Relaxed surfaces of BaSrTh2Sc4Ge2Pt2N2 (Pmma)

Miller indices refer to the conventional cell with roughly a = 6.4 Å, b = 6.3 Å, c = 15.4 Å. A slab's termination, or an adsorbate's site, needn't be the most stable one. Unless it was free, the lattice is the bulk crystal's, which may come from another functional.

A (001) slab (2 Ba, 4 Ge, 4 N, 4 Pt, 8 Sc, 2 Sr and 4 Th atoms), relaxed in r2SCAN:
28
Lattice="6.3572 0 0 0 6.3574 0 0 0 28.744" pbc="T T F"
Ba 1.589 0 7.865
Sr 4.768 3.179 8.158
Ge 4.768 0 8.985
Ge 1.589 3.179 8.986
Sc 0.007 1.583 10.771
Sc 3.172 1.583 10.771
Sc 0.007 4.775 10.771
Sc 3.172 4.775 10.771
N 1.589 0 10.913
N 4.768 3.179 10.887
Pt 4.768 0 12.693
Pt 1.589 3.179 12.699
Th 1.589 0 13.292
Th 4.768 3.179 13.282
Th 4.768 0 15.452
Th 1.589 3.179 15.462
Pt 4.768 3.179 16.045
Pt 1.589 0 16.051
N 4.768 0 17.831
N 1.589 3.179 17.857
Sc 3.185 1.583 17.973
Sc 6.35 1.583 17.973
Sc 3.185 4.775 17.973
Sc 6.35 4.775 17.973
Ge 1.589 0 19.759
Ge 4.768 3.179 19.758
Sr 1.589 3.179 20.586
Ba 4.768 0 20.879

A (001) slab with Ba2 beyond the crystal's formula (6 Ba, 8 Ge, 8 N, 8 Pt, 16 Sc, 4 Sr and 8 Th atoms), relaxed in r2SCAN:
58
Lattice="8.9906 0 0 0.0003 8.9906 0 0 0 33.6266" pbc="T T F"
Ba 7.865 1.125 7.951
Ba 5.529 3.462 10.303
Ba 1.214 7.777 10.303
Sr 1.17 3.416 10.577
Sr 5.575 7.821 10.577
Ge 7.867 1.124 11.286
Ge 3.372 1.124 11.46
Ge 3.372 5.619 11.486
Ge 7.867 5.619 11.46
Sc 1.117 1.114 13.188
Sc 5.626 1.134 13.189
Sc 3.379 3.361 13.241
Sc 7.856 3.364 13.189
Sc 1.114 5.625 13.239
Sc 5.63 5.611 13.241
Sc 3.365 7.877 13.239
Sc 7.877 7.873 13.188
N 1.112 3.359 13.323
N 5.632 7.879 13.323
N 5.629 3.362 13.357
N 1.115 7.875 13.358
Pt 3.37 1.122 15.133
Pt 7.868 1.122 15.132
Pt 3.37 5.62 15.131
Pt 7.869 5.621 15.133
Th 1.112 3.359 15.725
Th 5.63 3.361 15.74
Th 1.114 7.877 15.731
Th 5.632 7.879 15.725
Th 3.359 1.112 17.902
Th 7.877 1.114 17.895
Th 3.361 5.63 17.887
Th 7.879 5.632 17.902
Pt 1.122 3.37 18.494
Pt 5.62 3.37 18.496
Pt 1.122 7.868 18.494
Pt 5.621 7.869 18.494
N 3.359 1.112 20.304
N 7.876 1.115 20.269
N 3.362 5.628 20.269
N 7.879 5.632 20.304
Sc 1.114 1.117 20.439
Sc 5.625 1.114 20.388
Sc 3.361 3.379 20.386
Sc 7.877 3.365 20.388
Sc 1.134 5.626 20.438
Sc 5.612 5.63 20.386
Sc 3.365 7.856 20.438
Sc 7.874 7.877 20.439
Ge 5.619 3.372 22.141
Ge 1.124 3.372 22.167
Ge 5.619 7.867 22.167
Ge 1.124 7.867 22.341
Sr 3.416 1.17 23.049
Sr 7.821 5.574 23.049
Ba 7.777 1.214 23.324
Ba 3.462 5.529 23.323
Ba 1.126 7.865 25.675

A (001) slab with Sr2 beyond the crystal's formula (4 Ba, 8 Ge, 8 N, 8 Pt, 16 Sc, 6 Sr and 8 Th atoms), relaxed in r2SCAN:
58
Lattice="8.9906 0 0 0.0003 8.9906 0 0 0 34.0119" pbc="T T F"
Sr 7.867 5.619 8.258
Ba 5.539 3.291 10.498
Ba 1.205 7.947 10.498
Sr 1.163 3.332 10.775
Sr 5.58 7.906 10.776
Ge 7.867 5.619 11.506
Ge 7.866 1.123 11.643
Ge 3.372 5.62 11.643
Ge 3.372 1.123 11.669
Sc 1.115 1.115 13.428
Sc 5.628 1.132 13.43
Sc 3.38 3.38 13.428
Sc 7.855 3.378 13.383
Sc 1.118 5.631 13.383
Sc 5.626 5.608 13.385
Sc 3.364 7.858 13.43
Sc 7.878 7.86 13.385
N 1.113 3.382 13.517
N 5.627 3.379 13.544
N 1.117 7.859 13.544
N 5.63 7.856 13.52
Pt 3.37 1.126 15.332
Pt 7.868 1.125 15.321
Pt 3.37 5.618 15.321
Pt 7.869 5.617 15.332
Th 1.113 3.383 15.911
Th 5.629 3.381 15.929
Th 1.115 7.857 15.929
Th 5.631 7.855 15.92
Th 3.36 1.135 18.092
Th 7.876 1.133 18.083
Th 3.362 5.61 18.083
Th 7.878 5.608 18.101
Pt 1.122 3.374 18.68
Pt 5.62 3.373 18.691
Pt 1.123 7.865 18.691
Pt 5.621 7.865 18.68
N 3.361 1.135 20.492
N 7.874 1.131 20.468
N 3.364 5.612 20.468
N 7.878 5.609 20.495
Sc 1.113 1.13 20.627
Sc 5.627 1.133 20.582
Sc 3.365 3.383 20.627
Sc 7.873 3.36 20.629
Sc 1.136 5.613 20.629
Sc 5.611 5.61 20.584
Sc 3.363 7.859 20.582
Sc 7.876 7.876 20.584
Ge 5.619 7.867 22.343
Ge 5.619 3.371 22.369
Ge 1.124 7.867 22.369
Ge 1.124 3.371 22.506
Sr 3.411 1.085 23.236
Sr 7.828 5.658 23.237
Ba 7.786 1.043 23.514
Ba 3.452 5.7 23.514
Sr 1.124 3.371 25.754
